Relaxed surfaces of Nd15Al16O48 (R32)

Miller indices refer to the conventional cell with roughly a = 10.6 Å, c = 25.9 Å. A slab's termination, or an adsorbate's site, needn't be the most stable one. Unless it was free, the lattice is the bulk crystal's, which may come from another functional.

A (01-12) slab (32 Al, 30 Nd and 96 O atoms, net moment 0.3 μB), relaxed in r2SCAN with the first 55 atoms held:
158
Lattice="10.5826 0 0 0 10.6569 0 0 0 30.5843" pbc="T T F"
Nd 0.075 0 13.592
Nd 5.366 0.013 13.592
O 2.717 0.282 13.591
O 8.014 0.282 13.594
O 0.075 2.418 13.592
O 5.366 2.412 13.592
Nd 2.758 2.721 13.612
Nd 7.974 2.721 13.573
Nd 0.075 5.319 13.592
O 2.616 5.533 13.591
O 8.115 5.533 13.593
O 0.075 7.734 13.592
Nd 2.754 7.932 13.606
O 5.366 7.85 13.592
Nd 7.978 7.932 13.578
O 9.222 3.858 15.315
O 1.282 4.112 15.32
O 3.947 9.219 15.28
O 9.212 9.186 15.269
O 1.292 9.448 15.296
O 6.584 9.444 15.292
O 3.908 3.841 15.399
O 6.636 4.068 15.369
Al 2.777 5.328 15.442
Al 8.017 5.343 15.441
Al 2.733 0.012 15.458
Al 8.047 0 15.458
Al 0.094 2.647 15.474
Al 5.364 2.683 15.45
Al 0.082 7.998 15.457
Al 5.378 7.959 15.471
O 4.197 1.211 15.636
O 6.833 1.46 15.64
O 1.515 6.775 15.645
O 6.834 6.787 15.647
O 9.496 1.189 15.666
O 1.547 1.462 15.652
O 9.466 6.536 15.65
O 4.114 6.611 15.687
O 8.044 5.081 17.345
Nd 0.131 5.328 17.334
Nd 5.379 5.332 17.28
Nd 2.753 7.997 17.34
Nd 8.042 7.986 17.338
O 0.087 8.237 17.342
O 5.413 8.239 17.338
O 2.776 10.426 17.335
O 8.054 10.41 17.349
Nd 0.136 0.004 17.414
Nd 5.385 0 17.36
Nd 2.762 2.669 17.353
Nd 8.055 2.658 17.356
O 0.102 2.91 17.356
O 5.428 2.908 17.352
O 2.739 5.098 17.359
O 9.314 3.989 7.63
O 3.982 3.963 7.687
O 1.512 9.335 7.73
O 6.526 9.316 7.749
Al 2.334 0.208 8.042
O 3.883 1.077 8.014
O 6.547 1.466 8.007
O 1.225 1.593 8.004
Al 5.002 2.445 7.993
Al 3.055 5.529 8.017
O 6.847 6.397 8.024
O 4.18 6.889 8.015
Al 0.16 8.094 8.031
O 9.313 9.317 8.01
Al 7.893 10.55 8.017
Al 10.288 2.554 8.063
Al 8.361 5.44 8.076
O 1.518 6.53 8.051
Al 5.723 7.764 8.056
O 9.139 1.257 8.203
O 9.522 6.725 8.233
O 5.307 2.899 9.72
O 2.76 5.09 9.749
Nd 7.828 2.577 9.834
O 0.066 3.024 9.767
O 8.059 4.969 9.779
Nd 2.714 7.997 9.841
O 5.458 8.207 9.803
O 2.612 10.423 9.794
Nd 5.327 10.619 9.849
Nd 10.494 10.638 9.829
Nd 0.173 5.417 9.886
Nd 8.11 8.021 9.863
O 0.263 8.248 9.862
O 7.82 10.432 9.85
Nd 2.653 2.703 9.964
Nd 5.411 5.306 10.093
O 1.267 1.271 11.483
O 6.537 1.251 11.522
O 3.933 1.399 11.49
O 9.208 1.413 11.452
O 1.426 6.626 11.518
O 4.012 6.724 11.46
O 6.76 6.652 11.457
O 9.358 6.701 11.466
Al 2.685 0.004 11.728
Al 7.955 0.005 11.745
Al 0.033 2.68 11.714
O 6.765 3.879 11.71
O 4.031 3.983 11.738
Al 0.133 8.001 11.749
Al 5.327 2.696 11.78
O 1.455 3.936 11.81
Al 2.798 5.335 11.794
Al 8.013 5.297 11.757
Al 5.401 7.949 11.777
O 4.105 9.401 11.765
O 9.398 9.398 11.779
O 9.403 4.053 11.915
O 6.757 9.263 11.919
O 1.472 9.271 11.966
O 6.585 1.186 19.086
O 1.399 1.301 19.08
O 3.974 1.447 19.063
O 9.242 1.462 19.064
O 1.301 6.5 19.095
O 6.546 6.454 19.127
O 9.239 6.81 19.053
Al 5.404 2.677 19.245
Al 2.825 5.334 19.206
O 3.882 6.877 19.173
Al 0.14 8.036 19.24
Al 5.426 7.958 19.208
Al 2.736 10.65 19.24
Al 0.114 2.655 19.252
O 9.553 4.172 19.307
Al 8.09 5.323 19.251
O 1.626 9.157 19.261
Al 8.092 10.625 19.27
O 1.642 3.894 19.409
O 4.307 4.213 19.358
O 6.873 9.125 19.381
O 4.264 9.434 19.382
O 9.464 9.392 19.363
O 6.948 3.785 19.524
Nd 5.419 0.085 20.983
Nd 2.578 2.421 21.026
Nd 0.206 5.303 20.966
Nd 8.325 8.072 20.978
Nd 2.708 8.212 21.024
O 2.909 0.083 21.149
Nd 8.3 2.444 21.126
O 8.19 5.672 21.147
O 7.827 0.148 21.187
O 5.136 2.462 21.16
O 0.056 2.741 21.175
Nd 5.698 5.06 21.15
O 2.889 5.659 21.217
O 5.604 7.644 21.216
O 0.163 7.699 21.155
O 2.265 4.647 22.109
O 4.885 8.6 22.098
O 6.833 3.633 22.564
